Relaxed structures from a DFT study of Fe on Al's site at the threading edge (a-type) dislocation in AlN (P63mc)

They can include metastable forms and reference structures, such as a clean host or a free molecule. Learned potentials proposed many of the starting structures, and made any amorphous part.

The defect in the perfect supercell (Al335FeN336, charge -1, net moment 4 μB), relaxed in r2SCAN:
672
Lattice="17.088 -18.8346 0 20.1949 18.8346 0 0 0 9.9566" pbc="T T T"
N 15.53 -14.344 1.877
N 18.644 -14.345 1.879
N 21.754 -14.347 1.878
N 10.871 -11.658 1.883
N 13.976 -11.654 1.882
N 17.088 -11.655 1.877
N 20.201 -11.653 1.882
N 23.306 -11.657 1.883
N 9.319 -8.968 1.884
N 12.425 -8.966 1.884
N 15.534 -8.966 1.883
N 18.643 -8.966 1.883
N 21.752 -8.965 1.884
N 24.858 -8.967 1.885
N 7.767 -6.279 1.884
N 10.874 -6.277 1.884
N 13.981 -6.277 1.884
N 17.088 -6.277 1.884
N 20.196 -6.277 1.885
N 23.303 -6.276 1.885
N 26.409 -6.278 1.886
N 29.515 -6.28 1.886
N 6.215 -3.589 1.882
N 9.322 -3.587 1.884
N 12.428 -3.587 1.885
N 15.535 -3.587 1.885
N 18.641 -3.587 1.886
N 21.748 -3.587 1.886
N 24.855 -3.587 1.886
N 27.96 -3.588 1.886
N 31.066 -3.591 1.885
N 1.557 -0.904 1.877
N 4.664 -0.898 1.877
N 7.77 -0.897 1.882
N 10.876 -0.897 1.884
N 13.982 -0.897 1.885
N 17.088 -0.897 1.886
N 20.194 -0.897 1.886
N 23.3 -0.897 1.886
N 26.406 -0.897 1.886
N 29.511 -0.898 1.885
N 32.616 -0.9 1.882
N 35.72 -0.908 1.883
N 3.112 1.793 1.879
N 6.222 1.796 1.882
N 9.326 1.794 1.884
N 12.43 1.794 1.885
N 15.536 1.794 1.886
N 18.641 1.794 1.887
N 21.747 1.794 1.887
N 24.852 1.794 1.886
N 27.956 1.794 1.885
N 31.058 1.795 1.885
N 34.162 1.791 1.883
N 7.772 4.487 1.883
N 10.877 4.485 1.885
N 13.983 4.484 1.886
N 17.089 4.484 1.886
N 20.194 4.484 1.887
N 23.3 4.484 1.886
N 26.406 4.485 1.885
N 29.511 4.486 1.884
N 32.617 4.486 1.88
N 9.324 7.176 1.885
N 12.429 7.174 1.886
N 15.535 7.174 1.886
N 18.641 7.173 1.886
N 21.748 7.174 1.886
N 24.854 7.174 1.885
N 27.96 7.175 1.885
N 10.875 9.866 1.885
N 13.981 9.863 1.886
N 17.088 9.863 1.886
N 20.195 9.863 1.885
N 23.301 9.864 1.885
N 26.408 9.864 1.885
N 15.532 12.551 1.885
N 18.641 12.552 1.884
N 21.748 12.553 1.884
N 24.856 12.553 1.884
N 17.084 15.237 1.885
N 20.194 15.242 1.88
N 23.304 15.24 1.882
N 17.074 -17.049 2.02
Al 13.986 -15.251 2.463
Al 17.083 -15.259 2.465
Al 20.189 -15.25 2.46
Al 12.429 -12.559 2.47
Al 15.535 -12.56 2.464
Al 18.641 -12.56 2.465
Al 21.748 -12.558 2.47
Al 10.874 -9.866 2.473
Al 13.981 -9.867 2.472
Al 17.088 -9.869 2.47
Al 20.196 -9.866 2.472
Al 23.302 -9.866 2.473
Al 26.409 -9.866 2.474
Al 9.32 -7.175 2.474
Al 12.427 -7.175 2.474
Al 15.534 -7.177 2.473
Al 18.641 -7.177 2.473
Al 21.749 -7.175 2.474
Al 24.856 -7.175 2.475
Al 27.962 -7.175 2.475
Al 4.659 -4.484 2.472
Al 7.766 -4.483 2.473
Al 10.873 -4.484 2.474
Al 13.981 -4.485 2.474
Al 17.088 -4.486 2.474
Al 20.195 -4.485 2.475
Al 23.302 -4.484 2.475
Al 26.409 -4.484 2.475
Al 29.516 -4.484 2.474
Al 3.104 -1.792 2.464
Al 6.211 -1.792 2.47
Al 9.319 -1.793 2.473
Al 12.427 -1.794 2.474
Al 15.534 -1.795 2.475
Al 18.641 -1.795 2.475
Al 21.748 -1.794 2.476
Al 24.855 -1.794 2.475
Al 27.962 -1.793 2.475
Al 31.07 -1.793 2.473
Al 34.175 -1.796 2.47
Al 1.54 0.899 2.465
Al 4.657 0.898 2.464
Al 7.767 0.898 2.472
Al 10.874 0.897 2.474
Al 13.981 0.896 2.475
Al 17.088 0.896 2.476
Al 20.195 0.896 2.476
Al 23.301 0.897 2.476
Al 26.408 0.897 2.475
Al 29.514 0.897 2.474
Al 32.62 0.897 2.47
Al 35.726 0.895 2.48
Al 6.212 3.588 2.47
Al 9.32 3.588 2.473
Al 12.428 3.587 2.475
Al 15.535 3.587 2.475
Al 18.642 3.587 2.476
Al 21.748 3.587 2.476
Al 24.855 3.588 2.475
Al 27.963 3.588 2.474
Al 31.071 3.588 2.471
Al 7.767 6.278 2.473
Al 10.874 6.278 2.474
Al 13.981 6.278 2.475
Al 17.088 6.278 2.476
Al 20.195 6.278 2.475
Al 23.302 6.278 2.475
Al 26.409 6.278 2.474
Al 29.516 6.278 2.473
Al 12.428 8.968 2.475
Al 15.535 8.969 2.475
Al 18.642 8.969 2.475
Al 21.748 8.969 2.475
Al 24.855 8.969 2.474
Al 27.962 8.969 2.474
Al 13.981 11.659 2.475
Al 17.088 11.66 2.474
Al 20.195 11.66 2.474
Al 23.301 11.661 2.473
Al 26.408 11.66 2.474
Al 15.534 14.348 2.474
Al 18.642 14.352 2.472
Al 21.747 14.353 2.47
Al 20.194 17.047 2.463
N 13.976 -15.246 4.363
N 17.088 -15.228 4.378
N 20.201 -15.244 4.359
N 12.425 -12.554 4.37
N 21.752 -12.553 4.369
N 15.532 -12.548 4.364
N 18.645 -12.547 4.364
N 10.873 -9.864 4.373
N 13.979 -9.861 4.371
N 17.088 -9.862 4.37
N 20.197 -9.861 4.371
N 23.304 -9.863 4.373
N 26.41 -9.865 4.374
N 9.32 -7.175 4.373
N 12.427 -7.173 4.373
N 15.534 -7.173 4.373
N 18.642 -7.173 4.373
N 21.75 -7.172 4.374
N 24.856 -7.174 4.374
N 27.962 -7.176 4.375
N 4.663 -4.488 4.371
N 7.768 -4.485 4.373
N 10.875 -4.484 4.374
N 13.981 -4.484 4.374
N 17.088 -4.484 4.374
N 20.195 -4.483 4.375
N 23.302 -4.483 4.375
N 26.408 -4.484 4.375
N 29.513 -4.486 4.375
N 3.113 -1.8 4.364
N 6.217 -1.795 4.37
N 9.323 -1.794 4.373
N 12.429 -1.794 4.374
N 15.535 -1.794 4.375
N 18.641 -1.793 4.375
N 21.748 -1.793 4.375
N 24.854 -1.794 4.375
N 27.959 -1.795 4.375
N 31.065 -1.796 4.373
N 34.168 -1.802 4.37
N 1.57 0.888 4.378
N 4.67 0.895 4.364
N 7.773 0.897 4.371
N 10.877 0.897 4.374
N 13.983 0.897 4.375
N 17.089 0.897 4.375
N 20.194 0.897 4.376
N 23.3 0.897 4.375
N 26.405 0.897 4.375
N 29.509 0.896 4.374
N 32.611 0.894 4.37
N 35.708 0.885 4.386
N 6.218 3.589 4.369
N 9.324 3.588 4.373
N 12.43 3.587 4.375
N 15.536 3.587 4.375
N 18.642 3.587 4.376
N 21.747 3.587 4.376
N 24.853 3.587 4.375
N 27.959 3.588 4.374
N 31.065 3.588 4.372
N 7.77 6.28 4.372
N 10.876 6.278 4.374
N 13.982 6.277 4.375
N 17.088 6.277 4.375
N 20.195 6.277 4.375
N 23.301 6.277 4.375
N 26.407 6.278 4.374
N 29.513 6.279 4.373
N 12.428 8.968 4.375
N 15.535 8.967 4.375
N 18.641 8.967 4.375
N 21.748 8.967 4.375
N 24.855 8.968 4.374
N 27.961 8.969 4.374
N 13.98 11.657 4.375
N 17.087 11.657 4.374
N 20.195 11.657 4.373
N 23.302 11.657 4.373
N 26.409 11.658 4.373
N 15.531 14.345 4.374
N 18.64 14.346 4.372
N 21.749 14.347 4.371
N 20.193 17.036 4.363
Al 17.087 -17.042 4.931
Al 21.746 -14.352 4.957
Al 15.534 -14.349 4.954
Al 18.643 -14.348 4.952
Al 10.876 -11.661 4.962
Al 13.982 -11.661 4.959
Al 17.088 -11.664 4.958
Al 20.195 -11.66 4.958
Al 23.301 -11.66 4.961
Al 9.321 -8.969 4.963
Al 12.428 -8.969 4.962
Al 15.535 -8.971 4.961
Al 18.641 -8.971 4.961
Al 21.749 -8.969 4.962
Al 24.855 -8.969 4.963
Al 7.767 -6.277 4.962
Al 10.874 -6.278 4.963
Al 13.981 -6.279 4.963
Al 17.088 -6.28 4.963
Al 20.195 -6.279 4.963
Al 23.302 -6.278 4.964
Al 26.409 -6.278 4.964
Al 29.516 -6.278 4.964
Al 6.212 -3.586 4.961
Al 9.319 -3.587 4.962
Al 12.427 -3.588 4.963
Al 15.534 -3.589 4.964
Al 18.641 -3.589 4.964
Al 21.748 -3.588 4.964
Al 24.856 -3.587 4.964
Al 27.963 -3.587 4.964
Al 31.07 -3.587 4.963
Al 1.554 -0.898 4.954
Al 4.657 -0.894 4.958
Al 7.765 -0.896 4.961
Al 10.873 -0.897 4.963
Al 13.981 -0.898 4.964
Al 17.088 -0.898 4.965
Al 20.195 -0.898 4.965
Al 23.302 -0.897 4.965
Al 26.409 -0.897 4.964
Al 29.516 -0.897 4.963
Al 32.624 -0.896 4.962
Al 35.727 -0.9 4.96
Al 3.109 1.794 4.952
Al 6.213 1.794 4.958
Al 9.321 1.794 4.962
Al 12.428 1.793 4.964
Al 15.535 1.793 4.965
Al 18.641 1.793 4.965
Al 21.748 1.794 4.965
Al 24.855 1.794 4.965
Al 27.962 1.794 4.964
Al 31.069 1.793 4.962
Al 34.172 1.794 4.96
Al 7.766 4.484 4.961
Al 10.874 4.484 4.963
Al 13.981 4.484 4.964
Al 17.088 4.484 4.965
Al 20.195 4.484 4.965
Al 23.302 4.485 4.965
Al 26.409 4.484 4.964
Al 29.517 4.484 4.962
Al 32.626 4.482 4.959
Al 9.321 7.175 4.963
Al 12.428 7.175 4.964
Al 15.535 7.175 4.965
Al 18.642 7.175 4.965
Al 21.749 7.176 4.964
Al 24.856 7.175 4.964
Al 27.963 7.175 4.963
Al 10.874 9.866 4.964
Al 13.981 9.865 4.964
Al 17.088 9.866 4.964
Al 20.195 9.867 4.964
Al 23.302 9.867 4.963
Al 26.409 9.866 4.963
Al 15.534 12.556 4.964
Al 18.642 12.558 4.963
Al 21.748 12.559 4.962
Al 24.855 12.557 4.962
Al 17.087 15.247 4.962
Al 23.301 15.249 4.959
Al 20.195 15.251 4.959
N 17.087 -17.041 6.845
N 15.521 -14.342 6.844
N 18.657 -14.341 6.842
N 1.553 -0.912 6.844
N 3.122 1.802 6.842
N 21.756 -14.346 6.857
N 10.871 -11.657 6.861
N 13.978 -11.655 6.858
N 17.089 -11.658 6.858
N 20.2 -11.653 6.857
N 23.307 -11.656 6.86
N 9.319 -8.968 6.863
N 12.426 -8.966 6.861
N 15.534 -8.967 6.861
N 18.642 -8.966 6.861
N 21.752 -8.965 6.861
N 24.858 -8.967 6.863
N 7.767 -6.278 6.862
N 10.874 -6.277 6.863
N 13.981 -6.277 6.863
N 17.088 -6.277 6.863
N 20.195 -6.277 6.863
N 23.303 -6.276 6.863
N 26.409 -6.278 6.864
N 29.515 -6.279 6.864
N 6.215 -3.588 6.861
N 9.322 -3.587 6.862
N 12.428 -3.587 6.863
N 15.535 -3.587 6.864
N 18.641 -3.587 6.864
N 21.748 -3.587 6.864
N 24.855 -3.587 6.864
N 27.961 -3.588 6.864
N 31.067 -3.59 6.863
N 4.662 -0.897 6.858
N 7.77 -0.897 6.861
N 10.876 -0.897 6.863
N 13.982 -0.897 6.864
N 17.088 -0.897 6.864
N 20.194 -0.897 6.865
N 23.301 -0.897 6.865
N 26.407 -0.897 6.864
N 29.513 -0.898 6.863
N 32.62 -0.898 6.862
N 35.728 -0.911 6.851
N 6.222 1.795 6.857
N 9.326 1.794 6.861
N 12.43 1.794 6.863
N 15.536 1.794 6.864
N 18.641 1.793 6.865
N 21.747 1.794 6.865
N 24.852 1.794 6.864
N 27.957 1.794 6.863
N 31.061 1.794 6.86
N 34.163 1.799 6.851
N 7.773 4.486 6.86
N 10.877 4.485 6.863
N 13.983 4.484 6.864
N 17.089 4.484 6.865
N 20.194 4.484 6.865
N 23.3 4.484 6.864
N 26.406 4.485 6.864
N 29.511 4.485 6.862
N 32.617 4.487 6.859
N 9.324 7.176 6.863
N 12.429 7.175 6.864
N 15.535 7.174 6.864
N 18.641 7.173 6.864
N 21.748 7.174 6.864
N 24.854 7.174 6.864
N 27.96 7.175 6.863
N 10.875 9.866 6.864
N 13.981 9.864 6.864
N 17.088 9.863 6.864
N 20.195 9.863 6.863
N 23.302 9.864 6.863
N 26.408 9.865 6.863
N 15.533 12.552 6.863
N 18.641 12.552 6.862
N 21.749 12.553 6.861
N 24.856 12.553 6.862
N 17.085 15.24 6.86
N 20.194 15.241 6.859
N 23.304 15.242 6.858
Al 13.984 -15.249 7.448
Al 17.09 -15.24 7.441
Al 20.194 -15.248 7.445
Al 12.429 -12.558 7.449
Al 21.748 -12.557 7.448
Al 17.088 -9.87 7.45
Al 20.196 -9.867 7.45
Al 6.21 -1.791 7.45
Al 1.561 0.895 7.44
Al 7.767 0.898 7.45
Al 6.213 3.588 7.448
Al 21.748 14.352 7.449
Al 20.195 17.045 7.448
Al 15.534 -12.562 7.451
Al 18.644 -12.561 7.45
Al 10.874 -9.866 7.451
Al 13.981 -9.867 7.45
Al 23.302 -9.866 7.451
Al 26.409 -9.866 7.452
Al 9.32 -7.175 7.452
Al 12.427 -7.175 7.452
Al 15.535 -7.177 7.452
Al 18.641 -7.177 7.452
Al 21.749 -7.175 7.452
Al 24.856 -7.175 7.453
Al 27.963 -7.175 7.453
Al 4.659 -4.484 7.45
Al 7.765 -4.483 7.451
Al 10.873 -4.484 7.452
Al 13.981 -4.485 7.452
Al 17.088 -4.486 7.453
Al 20.195 -4.485 7.453
Al 23.302 -4.484 7.453
Al 26.409 -4.484 7.453
Al 29.517 -4.484 7.453
Al 3.102 -1.792 7.451
Al 9.319 -1.793 7.451
Al 12.427 -1.794 7.452
Al 15.534 -1.795 7.453
Al 18.641 -1.795 7.454
Al 21.748 -1.794 7.454
Al 24.856 -1.794 7.454
Al 27.963 -1.793 7.453
Al 31.071 -1.792 7.453
Al 34.179 -1.794 7.455
Al 4.658 0.902 7.45
Al 10.874 0.897 7.452
Al 13.981 0.896 7.453
Al 17.088 0.896 7.454
Al 20.195 0.896 7.454
Al 23.301 0.897 7.454
Al 26.408 0.897 7.453
Al 29.515 0.898 7.452
Al 32.624 0.9 7.455
Al 35.726 0.895 7.452
Al 9.321 3.587 7.451
Al 12.428 3.587 7.453
Al 15.535 3.587 7.454
Al 18.642 3.587 7.454
Al 21.748 3.587 7.454
Al 24.855 3.588 7.454
Al 27.963 3.588 7.452
Al 31.071 3.587 7.45
Al 7.767 6.278 7.451
Al 10.874 6.278 7.452
Al 13.981 6.278 7.453
Al 17.088 6.278 7.454
Al 20.195 6.278 7.454
Al 23.302 6.278 7.453
Al 26.409 6.278 7.453
Al 29.517 6.278 7.451
Al 12.428 8.968 7.453
Al 15.535 8.969 7.453
Al 18.642 8.969 7.453
Al 21.748 8.969 7.453
Al 24.855 8.969 7.452
Al 27.962 8.969 7.452
Al 13.981 11.659 7.453
Al 17.088 11.66 7.452
Al 20.195 11.661 7.452
Al 23.302 11.66 7.451
Al 26.408 11.66 7.452
Al 15.535 14.35 7.452
Al 18.642 14.352 7.45
N 13.976 -15.243 9.347
N 20.207 -15.24 9.345
N 17.1 -15.112 9.292
N 12.422 -12.552 9.349
N 21.757 -12.55 9.348
N 15.522 -12.534 9.348
N 18.66 -12.529 9.347
N 13.976 -9.857 9.35
N 17.089 -9.859 9.349
N 20.202 -9.854 9.349
N 4.665 -4.493 9.35
N 3.12 -1.816 9.348
N 6.219 -1.796 9.349
N 1.676 0.84 9.292
N 35.611 0.828 9.313
N 4.693 0.899 9.347
N 7.78 0.897 9.349
N 6.223 3.592 9.348
N 21.749 14.343 9.349
N 20.195 17.034 9.347
N 10.872 -9.863 9.351
N 23.306 -9.862 9.351
N 26.411 -9.865 9.352
N 9.32 -7.175 9.352
N 12.426 -7.172 9.351
N 15.534 -7.172 9.351
N 18.642 -7.172 9.351
N 21.751 -7.17 9.352
N 24.856 -7.173 9.353
N 27.962 -7.176 9.353
N 7.769 -4.486 9.351
N 10.875 -4.483 9.352
N 13.981 -4.483 9.352
N 17.088 -4.483 9.353
N 20.195 -4.483 9.353
N 23.302 -4.483 9.353
N 26.408 -4.484 9.353
N 29.513 -4.487 9.353
N 9.324 -1.794 9.351
N 12.429 -1.794 9.352
N 15.535 -1.794 9.353
N 18.642 -1.793 9.354
N 21.748 -1.793 9.354
N 24.853 -1.793 9.354
N 27.958 -1.795 9.353
N 31.062 -1.798 9.352
N 34.16 -1.821 9.351
N 10.88 0.897 9.352
N 13.984 0.897 9.353
N 17.089 0.897 9.354
N 20.194 0.897 9.354
N 23.299 0.897 9.354
N 26.403 0.897 9.353
N 29.503 0.896 9.352
N 32.591 0.896 9.351
N 9.326 3.589 9.351
N 12.431 3.587 9.353
N 15.536 3.587 9.354
N 18.642 3.587 9.354
N 21.747 3.587 9.354
N 24.853 3.587 9.353
N 27.958 3.588 9.352
N 31.062 3.59 9.35
N 7.773 6.281 9.35
N 10.877 6.278 9.352
N 13.982 6.277 9.353
N 17.088 6.277 9.354
N 20.195 6.277 9.354
N 23.301 6.277 9.353
N 26.407 6.278 9.353
N 29.512 6.28 9.351
N 12.428 8.967 9.353
N 15.534 8.967 9.353
N 18.641 8.966 9.353
N 21.748 8.966 9.353
N 24.855 8.967 9.352
N 27.961 8.969 9.352
N 13.979 11.655 9.353
N 17.087 11.655 9.352
N 20.195 11.655 9.351
N 23.302 11.656 9.351
N 26.41 11.657 9.351
N 15.528 14.339 9.351
N 18.64 14.343 9.35
Fe 17.077 -17.047 9.913
Al 15.548 -14.348 9.928
Al 18.64 -14.341 9.93
Al 21.749 -14.35 9.934
Al 10.874 -11.66 9.94
Al 13.978 -11.656 9.938
Al 17.09 -11.664 9.932
Al 20.202 -11.652 9.938
Al 23.304 -11.659 9.939
Al 9.32 -8.969 9.941
Al 12.426 -8.967 9.94
Al 15.535 -8.971 9.939
Al 18.642 -8.97 9.939
Al 21.751 -8.966 9.94
Al 24.856 -8.968 9.941
Al 7.767 -6.278 9.941
Al 10.873 -6.277 9.941
Al 13.981 -6.279 9.941
Al 17.088 -6.28 9.941
Al 20.195 -6.279 9.941
Al 23.303 -6.277 9.942
Al 26.409 -6.278 9.942
Al 29.516 -6.278 9.942
Al 6.212 -3.586 9.938
Al 9.319 -3.587 9.94
Al 12.427 -3.588 9.941
Al 15.534 -3.588 9.942
Al 18.641 -3.588 9.942
Al 21.748 -3.588 9.942
Al 24.856 -3.587 9.943
Al 27.963 -3.587 9.942
Al 31.07 -3.588 9.941
Al 1.562 -0.886 9.928
Al 4.657 -0.893 9.932
Al 7.766 -0.896 9.938
Al 10.874 -0.897 9.941
Al 13.981 -0.897 9.942
Al 17.088 -0.898 9.943
Al 20.195 -0.897 9.943
Al 23.302 -0.897 9.943
Al 26.408 -0.897 9.942
Al 29.515 -0.896 9.941
Al 32.624 -0.896 9.936
Al 35.719 -0.901 9.935
Al 3.115 1.788 9.93
Al 6.223 1.796 9.938
Al 9.325 1.794 9.94
Al 12.429 1.794 9.942
Al 15.535 1.793 9.943
Al 18.641 1.793 9.943
Al 21.748 1.794 9.943
Al 24.854 1.794 9.943
Al 27.958 1.794 9.942
Al 31.06 1.795 9.941
Al 34.167 1.787 9.935
Al 7.769 4.486 9.939
Al 10.875 4.484 9.941
Al 13.982 4.484 9.943
Al 17.088 4.484 9.943
Al 20.195 4.484 9.943
Al 23.302 4.484 9.943
Al 26.408 4.485 9.942
Al 29.516 4.485 9.941
Al 32.626 4.483 9.937
Al 9.322 7.175 9.941
Al 12.428 7.175 9.942
Al 15.535 7.175 9.943
Al 18.642 7.175 9.943
Al 21.748 7.175 9.943
Al 24.855 7.175 9.942
Al 27.962 7.175 9.941
Al 10.875 9.866 9.942
Al 13.981 9.864 9.943
Al 17.088 9.865 9.942
Al 20.195 9.866 9.942
Al 23.302 9.866 9.942
Al 26.409 9.865 9.941
Al 15.533 12.553 9.942
Al 18.642 12.556 9.941
Al 21.748 12.557 9.94
Al 24.856 12.555 9.94
Al 17.084 15.238 9.941
Al 23.304 15.242 9.938
Al 20.196 15.251 9.937
